Relaxed point defects in Cu2CdSnSe2S2 (C2)

Each is one defect in a periodic cell, named by the atoms that it adds and removes. Nearby atoms may have rearranged, and its site needn't be the most stable one. Unless it was free, the lattice is the bulk crystal's, which may come from another functional.

One interstitial F atom (Cd6Cu12FS12Se12Sn6, charge -1), relaxed in r2SCAN:
49
Lattice="3.6806 -8.5585 5.1123 3.6806 8.5585 5.1123 -5.1536 0 10.2182" pbc="T T T"
S 0.727 -1.478 2.014
Cu 1.275 -0.023 3.684
Se -0.481 1.454 4.524
Se 1.641 -1.395 5.674
Se 1.623 4.28 5.68
Cu -0.074 -2.908 6.528
Cu -0.165 2.84 6.521
S 4.396 -4.347 7.113
S 4.408 1.401 7.107
S -1.693 -1.482 7.212
Sn 2.423 0.059 7.631
Sn 2.408 5.745 7.631
Sn 2.416 -5.688 7.656
S 0.439 -4.352 8.193
S 0.447 1.407 8.186
Cu 4.918 -2.916 8.809
Cu -1.239 0.017 8.835
Cu 4.959 2.851 8.776
Se 3.177 -1.384 9.616
Se -3.073 1.453 9.601
Se 3.209 4.329 9.622
Cd 1.101 -2.926 10.21
Cd 1.155 2.764 10.238
Cd 1.139 8.458 10.278
Se -0.974 -1.39 10.804
Se 5.299 1.472 10.78
Se -0.968 4.179 10.798
Cu -2.751 -2.907 11.58
Cu 3.541 -0.013 11.61
Cu -2.749 2.777 11.635
S 1.818 -4.308 12.237
S 1.827 1.363 12.259
Sn -0.185 5.893 12.578
Sn -0.181 -5.643 12.749
Sn -0.178 0.026 12.776
S 4.131 -1.47 13.248
S -2.167 -4.301 13.294
S -2.167 1.361 13.316
Cu 2.441 -2.898 13.924
Cu 2.339 2.885 13.893
Se 0.592 4.394 14.634
Se 0.613 -1.389 14.722
Cd -1.433 -2.919 15.31
Cd -1.399 2.822 15.28
Cd -1.463 8.471 15.321
Se 2.704 1.539 15.888
F 3.105 -1.428 16.061
Cu 0.97 -0.011 16.778
S 1.452 -1.494 18.485

One interstitial F atom (Cd6Cu12FS12Se12Sn6, charge +1), loosely relaxed in r2SCAN:
49
Lattice="3.6806 -8.5585 5.1123 3.6806 8.5585 5.1123 -5.1536 0 10.2182" pbc="T T T"
Cd 0.036 -0.086 0.051
S 0.731 -1.472 2.06
Cu 1.278 -0.011 3.721
Se -0.452 1.504 4.524
Cd -2.52 -0.061 5.131
Se 1.584 -1.406 5.705
Se 1.631 4.339 5.74
Cu -0.172 -2.909 6.507
Cu -0.172 2.852 6.537
S 4.28 -4.714 6.577
S -1.842 -1.502 7.119
S 4.379 1.359 7.095
Sn 2.271 -5.814 7.636
Sn 2.415 0.018 7.665
Sn 2.419 5.756 7.715
F 4.221 -3.387 7.842
S 0.41 -4.337 8.167
S 0.419 1.37 8.163
Cu -1.238 -0.07 8.773
Cu 4.921 2.775 8.78
Cu 5.211 -2.365 9.353
Se -3.031 1.397 9.561
Se 3.208 4.279 9.648
Se 3.105 -1.314 9.75
Cd 1.102 -2.971 10.212
Cd 1.092 2.781 10.186
Se -0.965 -1.401 10.79
Se 5.231 1.366 10.752
Se -0.986 4.316 10.784
Cu -2.698 2.718 11.524
Cu -2.745 -2.858 11.606
Cu 3.459 -0.005 11.749
S 1.784 1.429 12.247
S 1.809 -4.321 12.253
Sn -0.184 -5.675 12.733
Sn -0.173 0.054 12.748
Sn -0.161 5.732 12.757
S -2.227 -4.396 13.209
S -2.168 1.373 13.309
S 4.102 -1.471 13.355
Cu 2.376 -2.858 13.906
Cu 2.373 2.857 13.919
Se 0.613 -1.383 14.729
Se 0.616 4.328 14.741
Cd -1.553 -2.818 15.057
Cd -1.464 2.798 15.316
Se 2.741 1.451 15.874
Cu 0.936 0.01 16.688
S 1.62 -1.36 18.375
